Relaxed structures from a DFT study of W at the coincidence interface of Ru(0001) with two sheets of graphene

They can include metastable forms and reference structures, such as a clean host or a free molecule. Learned potentials proposed many of the starting structures, and made any amorphous part.

A periodic cell (Ru95W), relaxed in r2SCAN+rVV10:
96
Lattice="10.7872 0 0 -5.3936 9.342 0 0 0 12.7525" pbc="T T T"
W -0.003 1.556 1.062
Ru 2.711 1.564 1.061
Ru 5.391 1.554 1.061
Ru 8.072 1.564 1.062
Ru -1.365 3.901 1.061
Ru 1.361 3.901 1.061
Ru 4.041 3.89 1.061
Ru 6.742 3.89 1.062
Ru -2.697 6.229 1.061
Ru -0.002 6.224 1.061
Ru 2.692 6.229 1.061
Ru 5.392 6.23 1.061
Ru -4.047 8.546 1.061
Ru 4.042 8.545 1.062
Ru -1.353 8.564 1.062
Ru 1.349 8.564 1.061
Ru 1.355 0.773 3.193
Ru 4.043 0.779 3.19
Ru 6.741 0.778 3.191
Ru 9.428 0.773 3.193
Ru -0.002 3.125 3.193
Ru 2.693 3.113 3.188
Ru 5.391 3.113 3.186
Ru 8.09 3.113 3.188
Ru -1.35 5.449 3.19
Ru 1.346 5.449 3.19
Ru 4.043 5.45 3.186
Ru 6.74 5.45 3.186
Ru -2.699 7.785 3.19
Ru -0.003 7.785 3.186
Ru 2.695 7.786 3.19
Ru 5.392 7.786 3.188
Ru -0.002 1.557 5.307
Ru 2.698 1.562 5.32
Ru 5.392 1.557 5.314
Ru 8.085 1.562 5.32
Ru -1.356 3.892 5.32
Ru 1.353 3.892 5.32
Ru 4.044 3.892 5.311
Ru 6.739 3.892 5.311
Ru -2.7 6.227 5.314
Ru -0.002 6.228 5.314
Ru 2.695 6.227 5.314
Ru 5.392 6.227 5.311
Ru -4.05 8.557 5.32
Ru -1.35 8.563 5.313
Ru 1.345 8.563 5.313
Ru 4.046 8.557 5.32
Ru 1.346 0.779 7.437
Ru 4.046 0.777 7.437
Ru 6.737 0.777 7.438
Ru 9.437 0.779 7.437
Ru -0.002 3.114 7.437
Ru 2.694 3.114 7.438
Ru 5.392 3.115 7.437
Ru 8.089 3.114 7.437
Ru 4.043 5.449 7.437
Ru 6.74 5.449 7.437
Ru -1.351 5.452 7.437
Ru 1.347 5.452 7.438
Ru -2.697 7.783 7.437
Ru -0.003 7.785 7.438
Ru 2.692 7.784 7.437
Ru 5.391 7.785 7.437
Ru -0.002 1.557 9.568
Ru 2.698 1.562 9.555
Ru 5.391 1.557 9.561
Ru 8.085 1.562 9.555
Ru -1.357 3.891 9.555
Ru 1.353 3.892 9.556
Ru 4.044 3.892 9.564
Ru 6.74 3.892 9.564
Ru -2.699 6.227 9.561
Ru -0.002 6.228 9.562
Ru 2.695 6.227 9.562
Ru 5.392 6.227 9.564
Ru -4.051 8.557 9.555
Ru -1.35 8.563 9.562
Ru 1.346 8.562 9.562
Ru 4.046 8.558 9.555
Ru 1.356 0.773 11.681
Ru 4.043 0.778 11.684
Ru 6.74 0.778 11.684
Ru 9.428 0.773 11.681
Ru -0.002 3.124 11.682
Ru 2.693 3.113 11.687
Ru 5.391 3.113 11.689
Ru 8.09 3.113 11.687
Ru -1.35 5.449 11.685
Ru 1.346 5.449 11.684
Ru 4.043 5.45 11.689
Ru 6.74 5.45 11.689
Ru -2.699 7.785 11.684
Ru -0.002 7.785 11.689
Ru 2.695 7.786 11.685
Ru 5.391 7.786 11.687

A periodic cell (Ru96W), relaxed in r2SCAN+rVV10:
97
Lattice="10.7872 0 0 -5.3936 9.342 0 0 0 12.7525" pbc="T T T"
Ru -0.071 1.921 1.143
Ru 2.653 1.925 1.145
Ru 8.009 1.926 1.117
Ru 6.697 4.245 1.144
Ru -1.447 4.28 1.086
Ru 1.371 4.292 1.062
Ru 4.008 4.251 1.147
Ru -2.755 6.583 1.138
Ru -0.051 6.597 1.13
Ru 2.65 6.589 1.124
Ru 5.344 6.571 1.15
Ru -4.104 8.908 1.145
Ru 1.288 8.916 1.142
Ru 3.995 8.886 1.095
Ru 5.334 1.923 1.156
Ru -1.393 8.924 1.15
Ru 0.022 3.75 2.999
Ru 9.236 0.997 3.126
Ru 1.312 1.121 3.217
Ru -1.418 5.829 3.247
Ru -2.726 8.134 3.221
Ru 2.636 8.12 3.249
Ru 5.31 8.128 3.249
Ru 3.968 1.132 3.275
Ru 6.654 1.13 3.257
Ru 2.635 3.474 3.275
Ru 5.345 3.474 3.28
Ru 8.045 3.467 3.27
Ru 1.321 5.841 3.258
Ru 3.98 5.801 3.272
Ru 6.694 5.788 3.269
Ru -0.058 8.144 3.271
Ru -0.453 2.341 4.697
Ru -4.033 8.747 5.265
Ru 2.648 1.916 5.377
Ru 5.314 1.904 5.384
Ru 7.945 1.877 5.408
Ru 3.97 4.234 5.398
Ru 6.676 4.246 5.405
Ru 1.301 4.257 5.397
Ru -2.734 6.58 5.394
Ru -0.069 6.569 5.404
Ru 2.626 6.573 5.402
Ru 5.331 6.559 5.381
Ru -1.426 8.909 5.386
Ru 1.299 8.918 5.397
Ru 3.918 8.856 5.375
Ru -1.464 4.371 5.47
Ru 0.232 1.19 6.322
Ru 4.069 1.142 7.513
Ru 6.651 1.141 7.534
Ru 8.028 3.449 7.534
Ru 2.641 3.474 7.518
Ru 5.333 3.458 7.52
Ru 1.289 5.778 7.524
Ru 3.997 5.808 7.514
Ru 6.68 5.821 7.524
Ru -2.737 8.098 7.531
Ru -0.055 8.13 7.52
Ru 2.619 8.109 7.541
Ru 5.332 8.117 7.518
Ru -0.047 3.497 7.556
Ru -1.4 5.799 7.556
Ru 9.153 1.067 7.682
Ru 1.678 1.045 7.936
Ru -1.397 4.234 9.647
Ru 6.688 4.253 9.647
Ru -0.045 6.584 9.641
Ru 2.648 6.57 9.646
Ru -0.06 1.908 9.667
Ru 5.358 1.916 9.676
Ru 8.008 1.937 9.707
Ru 1.304 4.243 9.652
Ru 4.005 4.264 9.653
Ru -2.743 6.57 9.658
Ru 5.342 6.589 9.653
Ru -4.099 8.822 9.743
Ru -1.389 8.915 9.662
Ru 1.287 8.912 9.653
Ru 3.991 8.885 9.685
Ru 2.762 2.002 9.801
W 1.3 1.135 11.789
Ru 4.037 1.115 11.804
Ru 6.682 1.129 11.78
Ru 9.367 1.123 11.775
Ru -0.05 3.489 11.769
Ru 2.667 3.519 11.793
Ru 5.349 3.477 11.78
Ru 8.038 3.481 11.765
Ru -1.396 5.811 11.76
Ru 1.299 5.819 11.758
Ru 4.006 5.807 11.774
Ru 6.689 5.806 11.773
Ru -2.716 8.123 11.79
Ru -0.053 8.143 11.775
Ru 2.635 8.133 11.77
Ru 5.324 8.117 11.795

A periodic cell (Ru96), relaxed in r2SCAN+rVV10:
96
Lattice="10.7872 0 0 -5.3936 9.342 0 0 0 12.7525" pbc="T T T"
Ru -0.025 1.894 1.097
Ru 2.613 1.901 1.119
Ru 7.999 1.932 1.115
Ru 6.693 4.247 1.147
Ru -1.453 4.285 1.083
Ru 1.363 4.287 1.051
Ru 4.011 4.259 1.145
Ru -2.755 6.574 1.131
Ru -0.052 6.597 1.133
Ru 2.646 6.59 1.131
Ru 5.341 6.566 1.145
Ru -1.398 8.928 1.132
Ru 1.289 8.918 1.146
Ru 3.996 8.895 1.082
Ru -4.101 8.958 1.113
Ru 5.34 1.926 1.152
Ru 0.006 3.702 2.984
Ru 9.262 1.027 3.111
Ru 1.307 1.125 3.208
Ru -1.413 5.823 3.246
Ru -2.735 8.136 3.192
Ru 2.645 8.132 3.245
Ru 5.319 8.131 3.224
Ru 3.962 1.138 3.253
Ru 6.657 1.13 3.256
Ru 2.634 3.466 3.253
Ru 5.34 3.474 3.278
Ru 8.043 3.469 3.266
Ru 1.309 5.824 3.256
Ru 3.978 5.802 3.269
Ru 6.692 5.791 3.265
Ru -0.062 8.145 3.265
Ru -0.439 2.334 4.747
Ru -4.034 8.73 5.246
Ru 2.648 1.922 5.369
Ru 5.308 1.899 5.38
Ru 7.953 1.879 5.406
Ru 3.964 4.231 5.393
Ru 6.675 4.246 5.402
Ru 1.302 4.251 5.401
Ru -2.733 6.579 5.394
Ru -0.071 6.57 5.404
Ru 2.628 6.576 5.4
Ru 5.329 6.561 5.378
Ru -1.43 8.911 5.383
Ru 1.301 8.92 5.394
Ru 3.926 8.863 5.373
Ru -1.459 4.369 5.47
Ru 0.282 1.151 6.341
Ru 4.066 1.145 7.515
Ru 6.657 1.143 7.534
Ru 8.031 3.447 7.535
Ru 2.649 3.471 7.533
Ru 5.33 3.458 7.518
Ru 1.288 5.774 7.525
Ru 3.996 5.806 7.515
Ru 6.679 5.82 7.523
Ru -2.749 8.098 7.541
Ru -0.058 8.133 7.521
Ru 2.624 8.117 7.538
Ru 5.337 8.107 7.535
Ru -0.047 3.474 7.575
Ru -1.399 5.798 7.557
Ru 9.176 1.078 7.696
Ru 1.682 1.049 7.991
Ru 6.686 4.254 9.64
Ru -0.045 6.589 9.635
Ru 2.645 6.574 9.641
Ru 1.285 8.912 9.646
Ru -0.01 1.881 9.715
Ru 5.358 1.921 9.674
Ru 8.001 1.94 9.71
Ru -1.4 4.237 9.652
Ru 1.301 4.24 9.662
Ru 4.009 4.266 9.654
Ru -2.744 6.564 9.658
Ru 5.342 6.586 9.657
Ru -1.396 8.92 9.669
Ru 3.996 8.887 9.695
Ru -4.11 8.858 9.782
Ru 2.727 2.002 9.862
Ru 4.021 1.123 11.805
Ru 6.678 1.127 11.778
Ru 9.38 1.133 11.775
Ru -0.047 3.467 11.773
Ru 2.658 3.508 11.804
Ru 5.351 3.482 11.778
Ru 8.027 3.487 11.764
Ru -1.394 5.814 11.758
Ru 1.296 5.826 11.758
Ru 4.002 5.815 11.773
Ru 6.686 5.802 11.77
Ru -2.734 8.134 11.787
Ru -0.052 8.144 11.774
Ru 2.625 8.134 11.769
Ru 5.336 8.136 11.803

A periodic cell (C64Ru90W), relaxed in r2SCAN+rVV10 with the first 45 atoms held:
155
Lattice="9.4387 2.3355 0 -6.7419 7.0064 0 -5.3935 1.557 21.6788" pbc="T T T"
C 0.652 2.34 15.32
C -6.762 7.011 15.32
C -4.403 7.597 15.32
C -5.752 7.985 15.275
C -1.706 1.754 15.358
C -3.054 2.145 15.386
C -0.696 2.728 15.373
C 3.01 2.925 15.358
C 1.661 3.314 15.373
C -3.391 3.509 15.397
C 5.372 3.507 15.397
C -4.739 3.899 15.386
C 4.023 3.898 15.386
C -5.076 5.262 15.358
C 3.686 5.261 15.397
C -6.424 5.65 15.373
C -4.065 6.236 15.373
C -8.11 7.398 15.373
C -3.393 8.57 15.373
C -1.033 4.089 15.487
C -2.381 4.481 15.474
C 1.326 4.673 15.488
C 2.339 5.649 15.474
C -2.72 5.847 15.488
C 2.005 7.013 15.487
C -2.046 8.182 15.487
C 0.319 8.764 15.488
C -1.033 9.153 15.474
C -0.021 5.062 15.56
C -0.358 6.428 15.624
C -1.71 6.819 15.56
C 0.657 7.403 15.56
Ru -3.054 1.765 18.671
Ru -7.096 4.091 18.667
Ru -4.411 4.089 18.671
Ru -1.71 4.089 18.667
Ru 1.001 4.087 18.668
Ru 3.694 4.088 18.671
Ru -8.449 6.44 18.668
Ru -5.756 6.429 18.675
Ru -3.065 6.421 18.668
Ru -0.358 6.428 18.653
Ru -7.097 8.766 18.675
Ru -4.402 8.759 18.675
Ru -1.707 8.768 18.667
Ru -0.358 0.202 1.17
Ru -1.708 2.537 1.169
Ru 0.99 2.537 1.17
Ru 3.687 2.539 1.17
Ru 6.382 2.539 1.163
Ru -3.055 4.871 1.164
Ru -0.361 4.875 1.166
Ru 2.34 4.874 1.163
Ru 5.035 4.873 1.16
Ru -4.403 7.209 1.17
Ru -1.704 7.21 1.166
Ru 0.99 7.206 1.165
Ru 3.688 7.207 1.169
Ru 0.99 0.981 3.316
Ru -3.055 3.315 3.301
Ru -0.363 3.316 3.291
Ru 2.343 3.319 3.29
Ru 5.035 3.318 3.3
Ru 7.729 3.319 3.29
Ru -4.403 5.647 3.289
Ru 0.991 5.65 3.297
Ru -1.708 5.653 3.298
Ru 3.689 5.652 3.3
Ru -3.052 7.993 3.291
Ru -0.356 7.988 3.298
Ru 2.342 7.983 3.291
Ru -1.704 2.534 5.436
Ru 0.993 2.55 5.432
Ru 3.681 2.537 5.436
Ru 6.384 2.542 5.434
Ru -3.059 4.872 5.434
Ru -0.362 4.87 5.431
Ru 2.342 4.871 5.434
Ru 5.035 4.873 5.434
Ru -7.112 7.205 5.433
Ru -4.395 7.2 5.433
Ru -1.708 7.213 5.431
Ru 0.995 7.207 5.431
Ru 3.689 7.214 5.436
Ru -1.72 0.989 7.569
Ru -3.037 3.315 7.569
Ru -0.375 3.324 7.562
Ru 2.353 3.323 7.569
Ru 5.026 3.301 7.569
Ru -4.405 5.635 7.569
Ru 0.99 5.644 7.577
Ru -1.712 5.656 7.576
Ru 3.679 5.667 7.569
W -5.752 7.987 7.59
Ru -3.039 7.998 7.563
Ru -0.351 7.989 7.576
Ru 2.341 7.967 7.562
Ru 0.967 2.562 9.629
Ru -3.063 4.877 9.627
Ru -0.369 4.888 9.589
Ru 2.339 4.862 9.627
Ru 5.035 4.873 9.576
Ru -7.11 7.175 9.628
Ru -4.37 7.216 9.628
Ru -1.687 7.21 9.589
Ru 0.983 7.191 9.589
Ru -0.349 9.549 9.627
Ru -1.709 2.545 9.665
Ru 3.695 2.535 9.666
Ru -5.756 4.867 9.665
C -4.404 2.534 11.804
C -1.71 1.76 11.878
C 0.656 2.364 11.894
C 3.017 2.923 11.879
C -3.379 3.518 11.906
C 5.375 3.489 11.904
C -5.081 5.254 11.88
C 3.669 5.265 11.908
C -5.417 6.62 11.863
C -6.787 7.001 11.894
C -4.384 7.578 11.893
C -7.101 8.374 11.862
C -4.74 8.955 11.862
C -2.022 3.132 11.976
C -6.114 4.298 11.979
C 2.653 4.307 11.969
C -3.701 4.877 11.968
C -9.468 7.759 11.965
C -2.38 9.513 11.974
C 0.322 3.717 12.217
C -7.792 6.035 12.216
C -3.045 7.191 12.214
C -1.019 4.102 12.271
C 1.324 4.687 12.291
C -2.706 5.838 12.289
C 1.984 7.016 12.273
C -2.041 8.159 12.268
C 0.306 8.753 12.288
C -1.367 5.45 12.48
C 0.991 6.041 12.481
C -0.7 7.788 12.478
C -0.359 6.426 12.597
Ru -4.403 2.536 20.723
Ru -1.707 2.539 20.713
Ru -5.755 4.869 20.713
Ru -3.055 4.87 20.711
Ru -0.358 4.873 20.707
Ru 2.34 4.872 20.711
Ru -9.798 7.208 20.711
Ru -7.102 7.207 20.713
Ru -4.402 7.205 20.713
Ru -1.705 7.206 20.707
Ru 0.989 7.206 20.707
Ru -5.751 9.544 20.713
Ru -3.052 9.541 20.713

A periodic cell (C64Ru90W), relaxed in r2SCAN+rVV10 with the first 45 atoms held:
155
Lattice="9.4387 2.3355 0 -6.7419 7.0064 0 -5.3935 1.557 21.6788" pbc="T T T"
C 0.652 2.34 15.32
C -6.762 7.011 15.32
C -4.403 7.597 15.32
C -5.752 7.985 15.275
C -1.706 1.754 15.358
C -3.054 2.145 15.386
C -0.696 2.728 15.373
C 3.01 2.925 15.358
C 1.661 3.314 15.373
C -3.391 3.509 15.397
C 5.372 3.507 15.397
C -4.739 3.899 15.386
C 4.023 3.898 15.386
C -5.076 5.262 15.358
C 3.686 5.261 15.397
C -6.424 5.65 15.373
C -4.065 6.236 15.373
C -8.11 7.398 15.373
C -3.393 8.57 15.373
C -1.033 4.089 15.487
C -2.381 4.481 15.474
C 1.326 4.673 15.488
C 2.339 5.649 15.474
C -2.72 5.847 15.488
C 2.005 7.013 15.487
C -2.046 8.182 15.487
C 0.319 8.764 15.488
C -1.033 9.153 15.474
C -0.021 5.062 15.56
C -0.358 6.428 15.624
C -1.71 6.819 15.56
C 0.657 7.403 15.56
Ru -3.054 1.765 18.671
Ru -7.096 4.091 18.667
Ru -4.411 4.089 18.671
Ru -1.71 4.089 18.667
Ru 1.001 4.087 18.668
Ru 3.694 4.088 18.671
Ru -8.449 6.44 18.668
Ru -5.756 6.429 18.675
Ru -3.065 6.421 18.668
Ru -0.358 6.428 18.653
Ru -7.097 8.766 18.675
Ru -4.402 8.759 18.675
Ru -1.707 8.768 18.667
Ru -0.358 0.2 1.171
Ru -1.707 2.536 1.17
Ru 0.99 2.536 1.169
Ru 3.687 2.537 1.165
Ru 6.384 2.537 1.167
Ru -3.056 4.871 1.163
Ru -0.358 4.873 1.166
Ru 2.34 4.872 1.165
Ru 5.036 4.871 1.16
Ru -4.401 7.207 1.165
Ru -1.706 7.206 1.165
Ru 0.992 7.206 1.168
Ru 3.689 7.205 1.166
Ru 0.995 0.982 3.296
Ru -3.06 3.314 3.291
Ru -0.353 3.314 3.292
Ru 2.339 3.316 3.296
Ru 5.034 3.318 3.291
Ru 7.732 3.313 3.309
Ru -1.707 5.646 3.297
Ru 0.994 5.649 3.298
Ru 3.69 5.647 3.3
Ru -4.401 5.651 3.295
Ru -3.052 7.986 3.298
Ru -0.355 7.981 3.292
Ru 2.34 7.979 3.291
Ru -1.708 2.544 5.433
Ru 0.988 2.534 5.429
Ru 3.69 2.539 5.436
Ru 6.375 2.532 5.434
Ru -3.06 4.866 5.433
Ru -0.356 4.867 5.43
Ru 2.343 4.868 5.436
Ru 5.042 4.865 5.433
Ru -7.093 7.199 5.429
Ru -4.4 7.205 5.429
Ru -1.703 7.203 5.431
Ru 0.994 7.212 5.429
Ru 3.69 7.203 5.435
Ru -5.735 7.988 7.549
W -1.703 0.971 7.601
Ru -3.057 3.32 7.57
Ru -0.349 3.315 7.562
Ru 2.331 3.304 7.566
Ru 5.023 3.313 7.573
Ru -1.708 5.641 7.577
Ru 3.692 5.65 7.57
Ru -4.404 5.654 7.568
Ru 0.995 5.652 7.575
Ru -3.045 7.987 7.56
Ru -0.352 7.971 7.579
Ru 2.342 7.958 7.564
Ru 0.96 2.53 9.613
Ru 2.339 4.847 9.621
Ru -3.065 4.885 9.624
Ru -0.358 4.883 9.587
Ru 5.042 4.866 9.59
Ru -7.061 7.166 9.626
Ru -4.377 7.223 9.608
Ru -1.692 7.197 9.588
Ru 0.989 7.196 9.595
Ru 3.694 2.531 9.659
Ru -1.71 2.565 9.667
Ru -5.745 4.846 9.661
Ru -0.352 9.537 9.654
C -4.396 2.519 11.815
C -4.73 8.939 11.846
C -1.702 1.747 11.883
C 0.664 2.352 11.87
C 3.025 2.907 11.871
C -3.371 3.501 11.944
C 5.383 3.473 11.894
C -5.074 5.238 11.902
C 3.677 5.249 11.909
C -5.411 6.602 11.876
C -6.78 6.986 11.9
C -4.375 7.56 11.878
C -7.094 8.358 11.853
C -2.017 3.113 12.019
C -6.106 4.282 11.988
C 2.659 4.291 11.957
C -3.696 4.86 11.995
C -9.459 7.743 11.957
C -2.373 9.496 11.963
C 0.329 3.702 12.217
C -7.786 6.018 12.213
C -3.037 7.175 12.21
C -1.013 4.083 12.295
C 1.331 4.671 12.288
C -2.7 5.822 12.302
C 1.991 7 12.275
C -2.034 8.143 12.26
C 0.311 8.736 12.28
C -1.361 5.433 12.491
C 0.998 6.025 12.483
C -0.694 7.771 12.473
C -0.352 6.41 12.596
Ru -4.403 2.535 20.717
Ru -1.707 2.538 20.713
Ru -5.754 4.869 20.713
Ru -3.055 4.869 20.711
Ru -0.358 4.872 20.706
Ru 2.34 4.871 20.715
Ru -9.797 7.207 20.71
Ru -7.102 7.207 20.713
Ru -4.401 7.204 20.713
Ru -1.705 7.205 20.706
Ru 0.989 7.205 20.707
Ru -5.75 9.544 20.712
Ru -3.051 9.541 20.713

A periodic cell (C64Ru90W), relaxed in r2SCAN+rVV10 with the first 45 atoms held:
155
Lattice="9.4387 2.3355 0 -6.7419 7.0064 0 -5.3935 1.557 21.6788" pbc="T T T"
C 0.652 2.34 15.32
C -6.762 7.011 15.32
C -4.403 7.597 15.32
C -5.752 7.985 15.275
C -1.706 1.754 15.358
C -3.054 2.145 15.386
C -0.696 2.728 15.373
C 3.01 2.925 15.358
C 1.661 3.314 15.373
C -3.391 3.509 15.397
C 5.372 3.507 15.397
C -4.739 3.899 15.386
C 4.023 3.898 15.386
C -5.076 5.262 15.358
C 3.686 5.261 15.397
C -6.424 5.65 15.373
C -4.065 6.236 15.373
C -8.11 7.398 15.373
C -3.393 8.57 15.373
C -1.033 4.089 15.487
C -2.381 4.481 15.474
C 1.326 4.673 15.488
C 2.339 5.649 15.474
C -2.72 5.847 15.488
C 2.005 7.013 15.487
C -2.046 8.182 15.487
C 0.319 8.764 15.488
C -1.033 9.153 15.474
C -0.021 5.062 15.56
C -0.358 6.428 15.624
C -1.71 6.819 15.56
C 0.657 7.403 15.56
Ru -3.054 1.765 18.671
Ru -7.096 4.091 18.667
Ru -4.411 4.089 18.671
Ru -1.71 4.089 18.667
Ru 1.001 4.087 18.668
Ru 3.694 4.088 18.671
Ru -8.449 6.44 18.668
Ru -5.756 6.429 18.675
Ru -3.065 6.421 18.668
Ru -0.358 6.428 18.653
Ru -7.097 8.766 18.675
Ru -4.402 8.759 18.675
Ru -1.707 8.768 18.667
Ru -0.358 0.199 1.166
Ru -1.709 2.535 1.171
Ru 0.99 2.536 1.166
Ru 3.686 2.535 1.166
Ru 6.382 2.537 1.166
Ru -3.056 4.87 1.169
Ru -0.361 4.872 1.171
Ru 2.337 4.871 1.163
Ru 5.034 4.872 1.163
Ru -4.405 7.208 1.166
Ru -1.706 7.209 1.165
Ru 0.989 7.205 1.168
Ru 3.687 7.205 1.169
Ru 0.987 0.981 3.303
Ru -3.058 3.313 3.312
Ru -0.357 3.317 3.292
Ru 2.34 3.315 3.295
Ru 5.036 3.31 3.293
Ru 7.728 3.308 3.29
Ru -4.408 5.649 3.29
Ru -1.704 5.649 3.292
Ru 0.989 5.65 3.3
Ru 3.684 5.651 3.293
Ru -3.058 7.984 3.299
Ru -0.359 7.987 3.299
Ru 2.339 7.983 3.299
Ru -1.703 2.526 5.434
Ru 0.99 2.539 5.43
Ru 3.688 2.535 5.437
Ru 6.381 2.544 5.434
Ru -3.058 4.881 5.434
Ru -0.366 4.865 5.43
Ru 2.34 4.869 5.434
Ru 5.022 4.864 5.435
Ru -7.108 7.206 5.432
Ru -4.409 7.201 5.43
Ru -1.709 7.206 5.43
Ru 0.989 7.207 5.434
Ru 3.693 7.198 5.435
Ru -5.758 7.988 7.546
Ru -1.71 0.959 7.575
W -3.051 3.315 7.599
Ru -0.354 3.318 7.566
Ru 2.338 3.31 7.569
Ru 5.03 3.289 7.574
Ru 0.984 5.641 7.575
Ru -4.419 5.656 7.572
Ru -1.694 5.655 7.578
Ru 3.667 5.661 7.575
Ru -3.058 7.983 7.561
Ru -0.36 7.995 7.578
Ru 2.35 7.973 7.561
Ru 0.968 2.528 9.612
Ru 2.323 4.847 9.624
Ru -3.064 4.898 9.641
Ru -0.372 4.879 9.594
Ru 5.007 4.854 9.608
Ru -7.085 7.171 9.613
Ru -4.396 7.23 9.608
Ru -1.691 7.211 9.591
Ru 0.983 7.189 9.584
Ru -0.34 9.554 9.635
Ru -1.696 2.535 9.677
Ru 3.691 2.527 9.661
Ru -5.75 4.845 9.663
C -4.406 2.508 11.847
C -1.71 1.732 11.896
C 0.656 2.339 11.885
C 3.016 2.896 11.886
C -3.382 3.49 11.926
C 5.373 3.463 11.907
C -5.083 5.225 11.901
C 3.67 5.237 11.946
C -5.421 6.59 11.857
C -6.792 6.972 11.884
C -4.385 7.549 11.873
C -7.103 8.347 11.866
C -4.74 8.928 11.854
C -2.023 3.103 11.98
C -6.114 4.27 12.008
C 2.654 4.278 11.99
C -3.707 4.847 11.994
C -9.467 7.731 11.963
C -2.382 9.485 11.967
C 0.322 3.69 12.218
C -7.794 6.006 12.218
C -3.046 7.162 12.195
C -2.042 8.129 12.249
C -1.019 4.073 12.271
C 1.324 4.659 12.303
C -2.708 5.808 12.285
C 1.983 6.989 12.287
C 0.304 8.724 12.287
C -1.368 5.421 12.477
C 0.99 6.012 12.492
C -0.702 7.758 12.471
C -0.361 6.397 12.593
Ru -4.404 2.535 20.716
Ru -1.708 2.539 20.713
Ru -5.755 4.869 20.714
Ru -3.056 4.869 20.71
Ru -0.358 4.872 20.707
Ru 2.339 4.871 20.711
Ru -9.799 7.206 20.711
Ru -7.103 7.206 20.713
Ru -4.403 7.204 20.713
Ru -1.706 7.205 20.707
Ru 0.988 7.206 20.712
Ru -5.751 9.544 20.713
Ru -3.052 9.54 20.713

A periodic cell (C64Ru90W), relaxed in r2SCAN+rVV10 with the first 45 atoms held:
155
Lattice="9.4387 2.3355 0 -6.7419 7.0064 0 -5.3935 1.557 21.6788" pbc="T T T"
C 0.652 2.34 15.32
C -6.762 7.011 15.32
C -4.403 7.597 15.32
C -5.752 7.985 15.275
C -1.706 1.754 15.358
C -3.054 2.145 15.386
C -0.696 2.728 15.373
C 3.01 2.925 15.358
C 1.661 3.314 15.373
C -3.391 3.509 15.397
C 5.372 3.507 15.397
C -4.739 3.899 15.386
C 4.023 3.898 15.386
C -5.076 5.262 15.358
C 3.686 5.261 15.397
C -6.424 5.65 15.373
C -4.065 6.236 15.373
C -8.11 7.398 15.373
C -3.393 8.57 15.373
C -1.033 4.089 15.487
C -2.381 4.481 15.474
C 1.326 4.673 15.488
C 2.339 5.649 15.474
C -2.72 5.847 15.488
C 2.005 7.013 15.487
C -2.046 8.182 15.487
C 0.319 8.764 15.488
C -1.033 9.153 15.474
C -0.021 5.062 15.56
C -0.358 6.428 15.624
C -1.71 6.819 15.56
C 0.657 7.403 15.56
Ru -3.054 1.765 18.671
Ru -7.096 4.091 18.667
Ru -4.411 4.089 18.671
Ru -1.71 4.089 18.667
Ru 1.001 4.087 18.668
Ru 3.694 4.088 18.671
Ru -8.449 6.44 18.668
Ru -5.756 6.429 18.675
Ru -3.065 6.421 18.668
Ru -0.358 6.428 18.653
Ru -7.097 8.766 18.675
Ru -4.402 8.759 18.675
Ru -1.707 8.768 18.667
Ru -0.359 0.2 1.168
Ru -1.709 2.537 1.168
Ru 0.99 2.536 1.166
Ru 3.686 2.539 1.165
Ru 6.383 2.538 1.163
Ru -3.056 4.871 1.168
Ru -0.36 4.872 1.172
Ru 2.34 4.872 1.163
Ru 5.034 4.871 1.158
Ru -4.403 7.207 1.169
Ru -1.706 7.208 1.171
Ru 0.989 7.206 1.169
Ru 3.686 7.206 1.166
Ru 0.99 0.978 3.304
Ru -3.054 3.31 3.293
Ru -0.361 3.309 3.291
Ru 2.337 3.318 3.296
Ru 5.035 3.314 3.299
Ru 7.731 3.315 3.296
Ru -1.708 5.649 3.312
Ru 3.69 5.649 3.298
Ru -4.405 5.652 3.291
Ru 0.994 5.653 3.291
Ru -3.061 7.987 3.291
Ru -0.355 7.987 3.292
Ru 2.339 7.986 3.299
Ru -1.71 2.541 5.434
Ru 0.989 2.538 5.431
Ru 3.683 2.538 5.435
Ru 6.384 2.537 5.434
Ru -3.068 4.864 5.434
Ru -0.349 4.863 5.431
Ru 2.341 4.873 5.434
Ru 5.037 4.868 5.433
Ru -7.105 7.208 5.432
Ru -4.397 7.2 5.429
Ru -1.707 7.22 5.428
Ru 0.984 7.204 5.429
Ru 3.69 7.204 5.436
Ru -5.744 7.978 7.545
Ru -1.705 0.987 7.569
Ru -3.047 3.297 7.571
Ru -0.369 3.294 7.567
Ru 2.333 3.318 7.567
Ru 5.029 3.299 7.569
Ru -4.418 5.663 7.573
W -1.708 5.652 7.602
Ru 1.002 5.655 7.584
Ru 3.685 5.655 7.57
Ru -3.068 7.998 7.566
Ru -0.341 7.991 7.583
Ru 2.335 7.974 7.559
Ru 0.97 2.529 9.604
Ru -3.098 4.868 9.633
Ru -0.36 4.872 9.614
Ru 2.341 4.853 9.622
Ru 5.027 4.863 9.587
Ru -7.086 7.179 9.604
Ru -4.384 7.227 9.618
Ru -1.69 7.225 9.61
Ru 0.981 7.193 9.598
Ru -0.339 9.554 9.622
Ru 3.691 2.547 9.652
Ru -1.72 2.555 9.67
Ru -5.766 4.848 9.659
C -4.386 2.538 11.827
C -7.083 8.38 11.833
C -4.718 8.959 11.85
C -1.693 1.764 11.873
C 0.676 2.371 11.862
C 3.038 2.925 11.892
C -3.363 3.523 11.928
C 5.393 3.493 11.933
C -5.062 5.258 11.894
C 3.689 5.268 11.919
C -5.399 6.623 11.852
C -6.772 7.004 11.863
C -4.363 7.58 11.879
C -2.004 3.137 11.971
C -6.095 4.302 11.98
C 2.673 4.309 11.975
C -3.686 4.88 11.994
C -9.45 7.765 11.98
C -2.361 9.519 12.006
C 0.342 3.722 12.201
C -7.774 6.039 12.207
C -3.025 7.195 12.215
C -0.997 4.108 12.255
C 1.344 4.691 12.288
C -2.687 5.842 12.293
C 2.002 7.022 12.268
C -2.023 8.165 12.285
C 0.324 8.758 12.294
C -1.347 5.455 12.473
C 1.011 6.045 12.478
C -0.681 7.792 12.486
C -0.339 6.43 12.593
Ru -4.404 2.535 20.717
Ru -1.708 2.538 20.713
Ru -5.755 4.869 20.713
Ru -3.055 4.869 20.711
Ru -0.358 4.873 20.706
Ru 2.34 4.872 20.71
Ru -9.798 7.207 20.711
Ru -7.103 7.206 20.716
Ru -4.403 7.204 20.713
Ru -1.706 7.205 20.706
Ru 0.988 7.206 20.707
Ru -5.751 9.543 20.713
Ru -3.052 9.541 20.714
